Relaxed structures: Zr2AuC

In Zr2AuC, one C atom in 8 was replaced by B or Si. All runs used one cell of 32 atoms, in which the atoms and the lattice relaxed.

Zr2AuC (P63/mmc), relaxed in PBEsol:
{"group": "P6_3/mmc", "cell": {"a": 3.299, "c": 14.002}, "sites": [["Au", "2c", "1/3", "2/3", 0.25], ["C", "2a", 0, 0, 0], ["Zr", "4f", "1/3", "2/3", 0.5917]]}

Zr2AuC (P63/mmc), relaxed in r2SCAN+rVV10:
{"group": "P6_3/mmc", "cell": {"a": 3.338, "c": 13.959}, "sites": [["Au", "2c", "1/3", "2/3", 0.25], ["C", "2a", 0, 0, 0], ["Zr", "4f", "1/3", "2/3", 0.5925]]}

B substituting for C in Zr2AuC (P63/mmc), 1 in 8, relaxed in r2SCAN:
{"group": "P-3m1", "cell": {"a": 6.732, "c": 13.948}, "sites": [["Au", "2d", "1/3", "2/3", 0.7475], ["Au", "6i", 0.1686, 0.3373, 0.2501], ["B", "1a", 0, 0, 0], ["C", "1b", 0, 0, 0.5], ["C", "3e", 0, 0.5, 0], ["C", "3f", 0, 0.5, 0.5], ["Zr", "2d", "1/3", "2/3", 0.0908], ["Zr", "2d", "1/3", "2/3", 0.4084], ["Zr", "6i", 0.1664, 0.3327, 0.5921], ["Zr", "6i", 0.169, 0.3379, 0.9056]]}

B substituting for C in Zr2AuC (P63/mmc), 1 in 8, relaxed in PBEsol:
{"group": "P-3m1", "cell": {"a": 6.632, "c": 13.95}, "sites": [["Au", "2d", "1/3", "2/3", 0.7476], ["Au", "6i", 0.1684, 0.3368, 0.25], ["B", "1a", 0, 0, 0], ["C", "1b", 0, 0, 0.5], ["C", "3e", 0, 0.5, 0], ["C", "3f", 0, 0.5, 0.5], ["Zr", "2d", "1/3", "2/3", 0.0906], ["Zr", "2d", "1/3", "2/3", 0.4087], ["Zr", "6i", 0.1665, 0.3329, 0.5917], ["Zr", "6i", 0.1693, 0.3385, 0.9058]]}

B substituting for C in Zr2AuC (P63/mmc), 1 in 8, relaxed in r2SCAN+rVV10:
{"group": "P-3m1", "cell": {"a": 6.711, "c": 13.903}, "sites": [["Au", "2d", "1/3", "2/3", 0.7475], ["Au", "6i", 0.1687, 0.3374, 0.2501], ["B", "1a", 0, 0, 0], ["C", "1b", 0, 0, 0.5], ["C", "3e", 0, 0.5, 0], ["C", "3f", 0, 0.5, 0.5], ["Zr", "2d", "1/3", "2/3", 0.0911], ["Zr", "2d", "1/3", "2/3", 0.4081], ["Zr", "6i", 0.1664, 0.3328, 0.5925], ["Zr", "6i", 0.169, 0.3379, 0.9052]]}

Si substituting for C in Zr2AuC (P63/mmc), 1 in 8, relaxed in r2SCAN:
{"group": "P-3m1", "cell": {"a": 6.811, "c": 13.911}, "sites": [["Au", "2d", "1/3", "2/3", 0.7417], ["Au", "6i", 0.1705, 0.341, 0.2507], ["C", "1b", 0, 0, 0.5], ["C", "3e", 0, 0.5, 0], ["C", "3f", 0, 0.5, 0.5], ["Si", "1a", 0, 0, 0], ["Zr", "2d", "1/3", "2/3", 0.0904], ["Zr", "2d", "1/3", "2/3", 0.409], ["Zr", "6i", 0.1662, 0.3325, 0.5912], ["Zr", "6i", 0.1782, 0.3565, 0.9002]]}

Si substituting for C in Zr2AuC (P63/mmc), 1 in 8, relaxed in PBEsol:
{"group": "P-3m1", "cell": {"a": 6.72, "c": 13.874}, "sites": [["Au", "2d", "1/3", "2/3", 0.7419], ["Au", "6i", 0.17, 0.3399, 0.2506], ["C", "1b", 0, 0, 0.5], ["C", "3e", 0, 0.5, 0], ["C", "3f", 0, 0.5, 0.5], ["Si", "1a", 0, 0, 0], ["Zr", "2d", "1/3", "2/3", 0.0901], ["Zr", "2d", "1/3", "2/3", 0.4092], ["Zr", "6i", 0.1663, 0.3326, 0.5909], ["Zr", "6i", 0.1787, 0.3573, 0.9002]]}

Si substituting for C in Zr2AuC (P63/mmc), 1 in 8, relaxed in r2SCAN+rVV10:
{"group": "P-3m1", "cell": {"a": 6.788, "c": 13.87}, "sites": [["Au", "2d", "1/3", "2/3", 0.7417], ["Au", "6i", 0.1711, 0.3421, 0.2507], ["C", "1b", 0, 0, 0.5], ["C", "3e", 0, 0.5, 0], ["C", "3f", 0, 0.5, 0.5], ["Si", "1a", 0, 0, 0], ["Zr", "2d", "1/3", "2/3", 0.0904], ["Zr", "2d", "1/3", "2/3", 0.4089], ["Zr", "6i", 0.1661, 0.3323, 0.5917], ["Zr", "6i", 0.178, 0.356, 0.8997]]}
